Relaxed structures from a DFT study of the aqueous cleavage of the Si-Cl bond of SiCl2(OH)-Cl by water; 3 further explicit waters

They can include metastable forms and fragments. Learned potentials proposed many of the starting structures.

The reactants' complex (3 Cl, 9 H, 5 O and 1 Si atoms, singlet), relaxed in B3LYP-D4 in a continuum of water:
18
pbc="F F F"
O -0.171 -1.647 0.05
Si 0.948 -1.992 -1.039
Cl 0.277 -3.343 -2.434
Cl 1.57 -0.321 -2.056
Cl 2.558 -2.806 -0.071
O -2.207 -0.259 -0.504
O 0.969 2.148 0.947
O -1.14 2.182 -0.781
O 0.513 -0.163 2.356
H -1.023 -1.104 -0.199
H -2.609 -0.513 -1.349
H -1.866 0.671 -0.633
H 1.808 2.048 0.474
H 0.871 1.317 1.476
H -0.368 2.206 -0.157
H -1.717 2.908 -0.501
H 0.296 -0.785 1.631
H 1.291 -0.545 2.79

The products' complex (3 Cl, 9 H, 5 O and 1 Si atoms, singlet), relaxed in B3LYP-D4 in a continuum of water:
18
pbc="F F F"
O 0.884 -0.302 -2.214
Si 1.056 -1.444 -1.087
Cl 2.808 -1.204 -0.025
Cl 1.214 -3.235 -2.091
Cl -0.578 2.23 -1.319
O 0.705 2.04 1.378
O -0.138 -1.491 0.005
O -2.36 -0.284 -0.552
O 0.14 -0.133 2.352
H 0.458 0.564 -1.966
H 1.672 2.071 1.256
H 0.285 2.113 0.457
H 0.439 1.063 1.826
H -1.048 -1.108 -0.245
H -1.989 0.581 -0.84
H -2.844 -0.622 -1.323
H 0.013 -0.738 1.578
H -0.716 -0.1 2.812

An intermediate (3 Cl, 9 H, 5 O and 1 Si atoms, singlet), relaxed in B3LYP-D4 in a continuum of water:
18
pbc="F F F"
O 2.185 1.894 0.502
Si 0.554 2.108 0.632
Cl 0.783 4.346 0.396
Cl -0.481 2.357 2.451
Cl -0.685 1.993 -1.075
O -1.754 -0.977 1.092
O 1.417 -1.3 -0.859
O -1.057 -2.52 -1.102
O 0.453 0.313 0.878
H 2.689 2.704 0.331
H -2.553 -0.456 0.915
H -1.643 -1.565 0.308
H 0.586 -1.791 -1.069
H 1.685 -0.874 -1.688
H -1.084 -3.484 -0.991
H -1.548 -2.348 -1.922
H 0.918 -0.277 0.176
H -0.464 -0.122 1.023

An intermediate (3 Cl, 9 H, 5 O and 1 Si atoms, singlet), relaxed in B3LYP-D4 in a continuum of water:
18
pbc="F F F"
O 0.101 0.373 -1.657
Si 1.681 0.112 -1.186
Cl 3.026 -0.708 -2.567
Cl 1.152 -1.82 -0.304
Cl 2.163 2.301 -2.085
O -1.661 0.413 0.35
O -2.67 -1.908 0.732
O 2.237 0.675 0.272
O 0.102 0.911 2.127
H -0.015 1.206 -2.148
H -1.083 0.367 -0.469
H -2.074 -0.519 0.491
H -3.527 -2.026 0.289
H 0.931 0.793 1.611
H 2.601 1.575 0.22
H -2.095 -2.596 0.356
H -1.011 0.605 1.134
H 0.142 0.246 2.834
